Relaxed surfaces of K3NaRu2O8 (C2/c)

Miller indices refer to the conventional cell with roughly a = 10.2 Å, b = 5.9 Å, c = 15.1 Å, beta = 91.5°. A slab's termination, or an adsorbate's site, needn't be the most stable one. Unless it was free, the lattice is the bulk crystal's, which may come from another functional.

A (001) slab with H added as an adsorbate (1 H, 12 K, 4 Na, 32 O and 8 Ru atoms, net moment 1 μB), relaxed in r2SCAN with the first 15 atoms held:
57
Lattice="5.9586 0 0 0 10.2397 0 0 0 30.7675" pbc="T T F"
O 0.083 2.671 6.602
O 3.362 8.452 6.612
K 5.38 0.064 6.817
Ru 5.709 3.241 8.213
Ru 2.741 8.476 8.238
O 1.114 9.18 8.418
O 4.206 4.128 8.451
K 5.724 6.612 9.023
O 1.07 4.077 9.07
O 2.789 6.938 9.118
K 2.684 1.746 9.174
O 5.531 1.742 9.198
O 3.874 9.513 9.162
Na 2.892 4.928 10.276
Na 5.833 10.049 10.401
O 4.742 5.708 11.501
O 1.715 0.633 11.63
K 0.078 3.134 11.575
O 0.171 8.097 11.599
K 3.065 8.282 11.61
O 3.144 2.993 11.688
O 1.517 5.587 12.187
O 4.453 0.435 12.281
Ru 0.052 6.54 12.448
Ru 3.026 1.441 12.55
O 5.417 2.942 14.07
K 3.275 4.803 14.101
O 5.414 6.677 14.092
O 2.439 8.075 14.13
K 0.305 9.967 14.143
O 2.456 1.583 14.203
Ru 0.03 3.103 15.719
Ru 3.029 8.209 15.774
O 1.47 4.091 15.986
O 4.479 9.182 16.051
O 0.151 1.558 16.592
O 4.695 3.948 16.622
K 0.059 6.502 16.62
O 3.147 6.656 16.626
O 1.74 9.028 16.711
K 3.023 1.381 16.786
Na 5.881 9.868 17.85
Na 2.837 4.675 17.885
O 2.808 2.756 19.131
K 5.642 2.903 19.074
O 0.893 5.463 19.082
O 5.52 7.96 19.193
K 2.617 8.083 19.179
O 4.187 0.605 19.385
O 1.321 0.192 19.66
O 4.071 5.573 19.84
Ru 5.638 6.393 20.026
H 4.616 10.222 19.989
Ru 2.539 1.314 20.263
K 2.312 4.535 21.43
O 0.294 6.431 21.651
O 2.417 1.933 21.869

A (001) slab with H added as an adsorbate (1 H, 12 K, 4 Na, 32 O and 8 Ru atoms, net moment 1 μB), relaxed in r2SCAN with the first 15 atoms held:
57
Lattice="5.9586 0 0 0 10.2397 0 0 0 30.7675" pbc="T T F"
O 0.083 2.671 6.602
O 3.362 8.452 6.612
K 5.38 0.064 6.817
Ru 5.709 3.241 8.213
Ru 2.741 8.476 8.238
O 1.114 9.18 8.418
O 4.206 4.128 8.451
K 5.724 6.612 9.023
O 1.07 4.077 9.07
O 2.789 6.938 9.118
K 2.684 1.746 9.174
O 5.531 1.742 9.198
O 3.874 9.513 9.162
Na 2.892 4.928 10.276
Na 5.833 10.049 10.401
O 4.74 5.705 11.508
O 1.723 0.63 11.599
K 0.074 3.131 11.597
O 0.166 8.099 11.611
K 3.065 8.278 11.616
O 3.152 2.994 11.673
O 1.518 5.586 12.181
O 4.455 0.439 12.291
Ru 3.022 1.441 12.531
Ru 0.053 6.537 12.452
O 5.382 2.932 14.116
K 3.268 4.823 14.099
O 5.423 6.658 14.098
O 2.435 8.079 14.145
O 2.413 1.592 14.169
K 0.304 9.963 14.155
Ru 0.025 3.103 15.756
Ru 3.023 8.239 15.789
O 1.469 4.094 15.982
O 4.502 9.17 16.037
O 0.163 1.559 16.627
K 0.066 6.498 16.631
K 3.025 1.465 16.693
O 4.689 3.926 16.68
O 3.127 6.689 16.658
O 1.757 9.091 16.721
Na 2.833 4.695 17.894
Na 5.857 9.846 17.935
O 3.974 0.316 19.085
O 0.865 5.293 19.1
O 5.79 7.874 19.123
K 5.601 2.814 19.151
K 2.721 8.056 19.156
O 2.64 2.87 19.267
O 4.066 5.702 19.836
O 1.113 0.436 19.887
Ru 2.692 1.151 19.957
Ru 5.712 6.35 20.025
K 2.378 4.528 21.37
O 3.309 2.077 21.567
O 0.361 6.391 21.657
H 3.518 1.399 22.216

A (001) slab with H added as an adsorbate (1 H, 12 K, 4 Na, 32 O and 8 Ru atoms, net moment 1 μB), relaxed in r2SCAN with the first 15 atoms held:
57
Lattice="5.9586 0 0 0 10.2397 0 0 0 30.7675" pbc="T T F"
O 0.083 2.671 6.602
O 3.362 8.452 6.612
K 5.38 0.064 6.817
Ru 5.709 3.241 8.213
Ru 2.741 8.476 8.238
O 1.114 9.18 8.418
O 4.206 4.128 8.451
K 5.724 6.612 9.023
O 1.07 4.077 9.07
O 2.789 6.938 9.118
K 2.684 1.746 9.174
O 5.531 1.742 9.198
O 3.874 9.513 9.162
Na 2.892 4.928 10.276
Na 5.833 10.049 10.401
O 4.731 5.712 11.518
O 1.72 0.627 11.606
K 0.076 3.134 11.576
O 0.163 8.102 11.615
K 3.061 8.283 11.612
O 3.136 2.994 11.679
O 1.518 5.596 12.173
O 4.45 0.443 12.29
Ru 3.016 1.443 12.54
Ru 0.051 6.54 12.456
O 5.378 2.98 14.064
K 3.265 4.831 14.1
O 5.447 6.672 14.111
O 2.461 8.092 14.142
O 2.414 1.58 14.182
K 0.288 9.94 14.154
Ru 0.016 3.096 15.708
Ru 3.021 8.22 15.796
O 1.46 4.077 15.977
O 4.498 9.144 16.094
O 0.112 1.532 16.541
O 4.694 3.933 16.642
O 3.152 6.655 16.633
K 2.987 1.41 16.74
K 0.068 6.49 16.657
O 1.741 9.033 16.746
Na 2.853 4.659 17.853
Na 5.867 9.898 17.926
O 2.436 2.757 19.111
K 5.666 2.961 19.086
O 1.062 5.474 19.108
O 3.968 0.262 19.173
K 2.865 8.027 19.153
O 5.929 8.027 19.427
O 1.036 0.739 19.803
O 4.261 5.656 19.789
Ru 2.892 1.276 20.146
Ru 5.854 6.39 20.115
H 0.778 0.003 20.374
K 2.531 4.441 21.362
O 3.4 1.9 21.674
O 0.458 6.229 21.752

A (001) slab (12 K, 4 Na, 32 O and 8 Ru atoms), relaxed in r2SCAN with the first 15 atoms held:
56
Lattice="5.9586 0 0 0 10.2397 0 0 0 30.7675" pbc="T T F"
O 0.083 2.671 6.602
O 3.362 8.452 6.612
K 5.38 0.064 6.817
Ru 5.709 3.241 8.213
Ru 2.741 8.476 8.238
O 1.114 9.18 8.418
O 4.206 4.128 8.451
K 5.724 6.612 9.023
O 1.07 4.077 9.07
O 2.789 6.938 9.118
K 2.684 1.746 9.174
O 5.531 1.742 9.198
O 3.874 9.513 9.162
Na 2.892 4.928 10.276
Na 5.833 10.049 10.401
O 4.74 5.708 11.519
O 1.727 0.63 11.593
K 0.079 3.133 11.591
O 0.17 8.101 11.608
K 3.065 8.28 11.622
O 3.157 2.995 11.665
O 1.525 5.595 12.182
O 4.457 0.441 12.297
Ru 3.023 1.445 12.526
Ru 0.057 6.542 12.455
O 5.387 2.95 14.103
K 3.287 4.837 14.094
O 5.442 6.68 14.105
O 2.406 1.603 14.161
O 2.463 8.105 14.164
K 0.308 9.956 14.165
Ru 0.051 3.106 15.736
Ru 3.043 8.247 15.812
O 1.485 4.11 15.964
O 4.514 9.192 16.076
O 0.19 1.555 16.595
K 0.091 6.512 16.644
K 3.067 1.42 16.666
O 4.717 3.918 16.675
O 3.168 6.692 16.662
O 1.771 9.081 16.753
Na 2.868 4.74 17.862
Na 5.885 9.862 17.989
O 2.527 2.805 19.058
K 5.678 2.818 19.097
O 0.92 5.298 19.095
O 4.054 0.482 19.163
O 5.748 7.855 19.156
K 2.759 8.169 19.244
O 1.241 0.412 19.833
O 4.117 5.578 19.847
Ru 2.742 1.309 20.04
Ru 5.732 6.312 20.028
K 2.409 4.479 21.45
O 3.109 1.883 21.642
O 0.394 6.335 21.653

A (001) slab (12 K, 4 Na, 32 O and 8 Ru atoms), relaxed in r2SCAN:
56
Lattice="5.9586 0 0 0 10.2397 0 0 0 30.7675" pbc="T T F"
O 0.112 2.68 7.871
O 3.37 8.46 7.861
K 5.379 0.077 8.068
Ru 5.709 3.246 9.477
Ru 2.746 8.483 9.485
O 4.206 4.138 9.689
O 1.127 9.208 9.665
K 5.729 6.621 10.272
K 2.687 1.741 10.422
O 1.061 4.081 10.35
O 2.776 6.941 10.359
O 3.886 9.506 10.417
O 5.509 1.748 10.457
Na 2.896 4.929 11.528
Na 5.836 10.051 11.648
O 1.733 0.627 12.837
O 4.738 5.711 12.769
O 0.181 8.096 12.849
O 3.159 2.991 12.921
K 0.081 3.129 12.851
K 3.065 8.279 12.868
O 1.524 5.592 13.432
O 4.456 0.435 13.554
Ru 0.059 6.542 13.702
Ru 3.022 1.441 13.78
O 2.391 1.59 15.41
O 5.37 2.95 15.353
K 3.284 4.85 15.351
O 5.448 6.693 15.352
O 2.469 8.087 15.411
K 0.305 9.93 15.412
Ru 0.043 3.099 16.983
Ru 3.038 8.238 17.061
O 1.476 4.105 17.209
O 4.504 9.188 17.33
O 0.179 1.549 17.842
K 3.06 1.411 17.911
O 4.712 3.913 17.926
K 0.086 6.501 17.894
O 3.161 6.683 17.914
O 1.758 9.069 17.994
Na 2.857 4.728 19.114
Na 5.875 9.851 19.235
O 2.529 2.792 20.306
K 5.666 2.799 20.34
O 0.907 5.274 20.346
O 4.04 0.459 20.413
O 5.754 7.838 20.404
K 2.749 8.158 20.491
O 1.226 0.402 21.073
O 4.107 5.571 21.098
Ru 2.73 1.294 21.286
Ru 5.725 6.297 21.278
K 2.4 4.462 22.694
O 3.091 1.86 22.892
O 0.392 6.32 22.901

A (010) slab (24 K, 8 Na, 64 O and 16 Ru atoms), relaxed in r2SCAN with the first 48 atoms held:
112
Lattice="10.2397 0 0 -0.3809 15.1381 0 0 0 27.6716" pbc="T T F"
K 5.025 3.785 11.946
O 8.092 11.319 11.938
O 1.576 11.388 11.938
O 3.191 1.32 12.063
O 6.858 6.249 12.063
K 8.461 1.226 12.171
Ru 1.632 2.162 12.197
Ru 8.417 5.407 12.197
K 1.588 6.343 12.171
Na 5.12 0 12.346
Na 4.929 7.569 12.346
K 8.271 8.795 12.521
Ru 1.442 9.731 12.495
Ru 8.227 12.976 12.495
K 1.398 13.912 12.521
O 3 8.889 12.629
O 6.668 13.818 12.629
K 4.834 11.354 12.746
O 8.282 3.75 12.754
O 1.767 3.819 12.754
O 0.821 1.25 13.508
O 9.228 6.319 13.508
O 5.766 1.871 13.739
O 4.283 5.699 13.739
O 0.456 9.44 13.933
O 9.213 13.268 13.933
O 5.751 8.819 14.164
O 3.918 13.888 14.164
K -0.095 3.785 14.926
O 2.972 11.319 14.917
O 6.696 11.388 14.917
O 8.311 1.32 15.042
O 1.738 6.249 15.042
K 3.341 1.226 15.15
Ru 6.752 2.162 15.177
Ru 3.297 5.407 15.177
K 6.708 6.343 15.15
Na 0 0 15.325
Na -0.19 7.569 15.325
K 3.151 8.795 15.501
Ru 6.562 9.731 15.474
Ru 3.107 12.976 15.474
K 6.518 13.912 15.501
O 8.12 8.889 15.609
O 1.548 13.818 15.609
O 3.163 3.75 15.734
O 6.887 3.819 15.734
K -0.286 11.354 15.725
O 5.834 2.067 7.835
O 4.215 5.502 7.835
O 5.736 8.86 8.258
O 3.932 13.848 8.258
O 8.409 1.223 9.013
O 1.64 6.346 9.013
O 7.158 11.331 9.045
O 2.51 11.376 9.045
K 3.591 1.247 9.145
K 6.458 6.323 9.145
Ru 6.904 2.171 9.188
K -0.095 3.785 9.196
Ru 3.146 5.398 9.188
K 3.341 8.909 9.519
Ru 6.704 9.693 9.465
Ru 2.965 13.014 9.465
K 6.327 13.799 9.519
Na 0 0.044 9.575
Na -0.19 7.525 9.575
O 2.757 3.739 9.692
O 7.292 3.83 9.692
O 8.157 8.667 9.706
O 1.512 14.04 9.706
K -0.286 11.354 9.848
O 6.073 1.353 10.567
O 3.976 6.216 10.567
O 0.591 1.863 10.792
O 9.458 5.706 10.792
O 5.734 9.481 10.957
O 3.934 13.226 10.957
O 0.646 8.871 11.137
O 9.023 13.836 11.137
O 5.956 1.302 16.535
O 4.093 6.267 16.535
O 0.804 1.912 16.714
O 9.245 5.657 16.714
O 5.52 9.432 16.879
O 4.148 13.275 16.879
O 0.763 8.922 17.105
O 8.905 13.786 17.105
K 5.025 3.785 17.823
O 3.227 1.098 17.966
O 6.822 6.471 17.966
O 7.687 11.308 17.979
O 1.982 11.399 17.979
Na 4.929 7.613 18.097
Na 4.739 15.094 18.097
K 8.651 1.339 18.153
Ru 1.774 2.124 18.207
Ru 8.275 5.445 18.207
K 1.398 6.23 18.153
K 8.52 8.815 18.527
Ru 1.593 9.74 18.484
K 4.834 11.354 18.475
Ru 8.075 12.967 18.484
K 1.148 13.892 18.527
O 2.229 3.763 18.627
O 7.821 3.806 18.627
O 3.099 8.792 18.659
O 6.569 13.915 18.659
O 0.807 1.291 19.414
O 9.243 6.278 19.414
O 0.524 9.636 19.836
O 9.145 13.071 19.836

A (10-1) slab (24 K, 8 Na, 64 O and 16 Ru atoms), relaxed in r2SCAN with the first 54 atoms held:
112
Lattice="5.9586 0 0 0 18.0654 0 0 0 32.721" pbc="T T F"
K 0.175 2.851 12.085
K 2.804 11.883 12.085
O 3.263 2.848 12.262
O 5.675 11.88 12.262
O 5.55 4.868 13.612
O 3.388 13.901 13.612
O 1.587 7.113 13.736
O 1.392 16.145 13.736
Ru 3.128 2.703 14.028
Ru 5.81 11.735 14.028
Na 0 0 14.215
O 1.818 1.496 14.209
O 4.797 7.537 14.221
Na 2.979 9.033 14.215
O 1.162 10.528 14.209
O 4.141 16.57 14.221
Ru 0.149 6.33 14.403
Ru 2.831 15.363 14.403
O 4.566 1.92 14.695
O 4.372 10.953 14.695
O 2.571 4.165 14.819
O 0.408 13.197 14.819
O 0.283 6.185 16.169
O 2.696 15.218 16.169
K 3.154 6.182 16.346
K 5.784 15.215 16.346
K 3.154 0.057 16.375
K 0.4 3.119 16.36
K 5.784 9.089 16.375
K 2.579 12.152 16.36
O 0.283 0.054 16.552
O 2.696 9.086 16.552
O 2.571 2.074 17.902
O 0.408 11.107 17.902
O 4.566 4.319 18.026
O 4.372 13.351 18.026
Ru 2.831 8.941 18.318
Ru 0.149 17.974 18.318
O 1.818 4.743 18.512
Na 0 6.239 18.506
O 4.141 7.734 18.5
O 1.162 13.776 18.512
Na 2.979 15.271 18.506
O 4.797 16.767 18.5
Ru 3.128 3.536 18.693
Ru 5.81 12.569 18.693
O 1.392 8.159 18.985
O 1.587 17.191 18.985
O 5.55 1.371 19.109
O 3.388 10.403 19.109
O 3.263 3.391 20.459
O 5.675 12.424 20.459
K 0.175 3.388 20.636
K 2.804 12.421 20.636
K 3.075 5.434 7.918
O 0.166 5.825 7.881
O 2.821 14.93 7.929
K 5.827 14.794 7.974
K 0.239 8.482 8.266
O 2.86 7.81 8.875
O 4.313 0.857 9.511
Ru 0.099 5.397 9.615
O 4.571 10.046 9.592
Ru 2.871 14.484 9.63
O 0.288 16.655 9.572
O 4.248 13.347 9.789
O 4.643 4.366 9.869
O 1.647 10.172 9.884
O 1.175 1.372 10.035
Na 3.02 2.633 10.016
Ru 3.105 9.158 10.001
Na 5.912 11.872 10.034
Ru 5.811 0.191 10.133
O 1.628 4.642 10.083
O 1.402 13.584 10.103
O 5.779 6.92 10.467
O 3.248 15.774 10.746
O 3.176 8.724 11.72
O 5.609 0.093 11.916
K 5.62 15.051 11.932
K 2.803 17.966 11.984
K 3.344 5.835 12.094
K 0.137 8.945 12.095
K 2.842 6.326 20.626
K 5.593 9.436 20.627
K 0.176 15.371 20.737
K 3.318 0.22 20.789
O 3.328 15.179 20.805
O 5.762 6.547 21.001
O 5.689 17.562 21.975
O 3.16 8.351 22.254
O 1.576 1.687 22.619
O 1.352 10.629 22.638
Ru 3.127 15.08 22.588
Na 3.025 3.399 22.688
Ru 5.832 6.113 22.719
Na 5.918 12.638 22.705
O 1.805 13.899 22.686
O 1.332 5.099 22.836
O 4.688 1.923 22.934
O 4.295 10.905 22.852
Ru 0.107 0.787 23.092
O 4.367 5.225 23.129
Ru 2.881 9.873 23.106
O 4.625 14.414 23.209
O 2.691 16.681 23.15
O 0.119 7.461 23.846
K 2.741 6.789 24.455
K 3.109 0.477 24.748
O 0.158 0.341 24.793
O 2.814 9.445 24.84
K 5.863 9.837 24.803
